Relaxed structures: In0.3125Al0.6875Sb/InP0.1875Sb0.8125 on InP0.1875Sb0.8125(001)

Each layer is strained to the substrate's lattice, and an alloy is one quasirandom cell.

Bulk In0.3125Al0.6875Sb, strained in its (001) plane (11 Al, 5 In and 16 Sb atoms), relaxed in r2SCAN+rVV10:
32
Lattice="9.0609 0 0 0 9.0609 0 0 0 12.2736" pbc="T T T"
In 0.006 4.562 0.772
Al 4.528 4.561 0.766
In 0.007 9.028 0.767
In 4.525 9.032 0.761
Sb 6.712 4.628 2.323
Sb 2.35 4.532 2.376
Sb 6.795 8.968 2.398
Sb 2.268 0.002 2.45
Al 2.279 2.281 3.901
In 6.783 2.285 3.903
Al 2.279 6.782 3.896
Al 6.783 6.78 3.903
Sb 4.539 6.796 5.393
Sb 9.053 6.784 5.371
Sb 0.084 2.273 5.464
Sb 4.446 2.265 5.487
Al 4.531 4.557 6.903
Al 9.059 4.555 6.899
Al 4.531 9.034 6.907
Al 9.059 9.033 6.903
Sb 2.265 4.623 8.343
Sb 6.784 0.001 8.415
Sb 6.795 4.529 8.393
Sb 2.274 8.969 8.366
In 2.282 2.278 9.914
Al 6.778 2.279 9.909
Al 2.28 6.782 9.908
Al 6.78 6.782 9.901
Sb 0.008 6.793 11.334
Sb 8.974 2.265 11.434
Sb 4.521 6.712 11.409
Sb 4.616 2.35 11.508

Bulk InP0.1875Sb0.8125, strained in its (001) plane (InP0.1875Sb0.8125), relaxed in r2SCAN+rVV10:
{"group": "C2", "cell": {"a": 12.814, "b": 12.814, "c": 12.788, "beta": 90.0}, "sites": [["In", "4c", 0.1111, 0.1245, 0.8758], ["In", "4c", 0.1168, 0.1175, 0.3649], ["In", "4c", 0.1177, 0.884, 0.134], ["In", "4c", 0.1179, 0.8849, 0.6374], ["In", "4c", 0.1183, 0.3638, 0.1127], ["In", "4c", 0.1263, 0.6259, 0.878], ["In", "4c", 0.1269, 0.3736, 0.622], ["In", "4c", 0.1274, 0.6257, 0.375], ["P", "2a", 0, 0.2426, 0], ["P", "4c", 0.0004, 0.0036, 0.754], ["Sb", "2a", 0, 0.7562, 0], ["Sb", "2b", 0, 0.2443, 0.5], ["Sb", "2b", 0, 0.7562, 0.5], ["Sb", "4c", 0.0006, 0.4966, 0.2469], ["Sb", "4c", 0.2438, 0.0005, 0.5001], ["Sb", "4c", 0.2458, 0.9989, 0.9989], ["Sb", "4c", 0.2477, 0.2502, 0.7543], ["Sb", "4c", 0.2478, 0.2505, 0.248]]}

A superlattice of the two layers (15 Al, 33 In, 5 P and 43 Sb atoms), relaxed in r2SCAN:
96
Lattice="9.0609 0 0 0 9.0609 0 0 0 37.5999" pbc="T T T"
In 0.066 4.393 0.712
In 0.024 0.133 0.751
Al 4.469 4.529 0.847
In 4.511 9.058 0.884
Sb 6.748 4.58 2.278
Sb 6.836 9.01 2.422
Sb 2.231 0.026 2.519
Sb 2.316 4.498 2.452
Al 2.244 6.78 3.921
Al 6.822 6.762 3.855
Al 2.274 2.275 3.987
In 6.786 2.301 3.952
Sb 4.557 6.791 5.356
Sb 9.038 6.778 5.404
Sb 0.075 2.275 5.525
Sb 4.454 2.267 5.536
Al 4.539 4.573 6.914
Al 9.056 4.559 6.938
Al 4.541 9.015 6.914
Al 9.053 9.026 6.936
Sb 6.792 4.535 8.415
Sb 2.273 4.631 8.357
Sb 2.281 8.962 8.381
Sb 6.781 9.056 8.437
In 2.286 2.282 9.929
Al 6.779 2.279 9.921
Al 2.283 6.779 9.927
Al 6.782 6.782 9.916
Sb 0.005 6.787 11.344
Sb 4.53 6.709 11.415
Sb 8.97 2.27 11.453
Sb 4.626 2.357 11.52
In 0.006 9.019 13.048
In 4.529 9.03 13.027
Al 4.551 4.569 13.052
In 9.045 4.57 13.074
Sb 2.362 4.544 14.625
Sb 6.701 4.642 14.663
Sb 6.788 8.947 14.673
Sb 2.278 9.054 14.712
Al 2.287 2.292 16.123
In 6.779 2.249 16.187
Al 2.305 6.775 16.16
Al 6.761 6.812 16.25
Sb 0.035 6.805 17.613
Sb 4.416 2.244 17.721
Sb 0.116 2.265 17.667
Sb 4.498 6.819 17.738
In 0.007 4.55 19.279
In 0.165 9.049 19.337
In 4.355 0.026 19.449
In 4.523 4.507 19.359
P 2.216 0.025 20.928
Sb 6.832 0.033 20.861
Sb 2.23 4.519 20.958
Sb 6.831 4.487 20.975
In 2.243 6.949 22.383
In 2.132 2.129 22.488
In 6.806 6.843 22.512
In 6.968 2.198 22.645
P 0.068 2.191 24.092
Sb 4.501 2.209 24.057
Sb 0.041 6.828 24.104
Sb 4.481 6.857 24.076
In 0.036 4.367 25.527
In 4.514 4.524 25.634
In 0.129 0.119 25.679
In 4.381 0.015 25.793
P 2.23 0.026 27.224
Sb 6.812 0.022 27.225
Sb 6.83 4.506 27.244
Sb 2.242 4.515 27.252
In 2.255 2.115 28.744
In 2.24 6.957 28.72
In 6.794 2.233 28.917
In 6.813 6.828 28.883
Sb 0.053 2.195 30.482
Sb 4.467 2.204 30.464
Sb 0.054 6.878 30.484
Sb 4.472 6.863 30.475
In 0.045 4.536 32.007
In 4.486 4.511 32.041
In 4.38 0.032 32.241
In 0.131 0.009 32.254
Sb 6.816 4.49 33.64
Sb 2.245 4.506 33.712
P 2.255 0.046 33.753
Sb 6.786 0.024 33.758
In 2.275 6.933 35.153
In 2.158 2.155 35.31
In 6.768 6.754 35.296
In 6.932 2.288 35.418
P 0.042 2.246 36.842
Sb 0.042 6.814 36.827
Sb 4.511 2.334 36.92
Sb 4.47 6.725 36.909
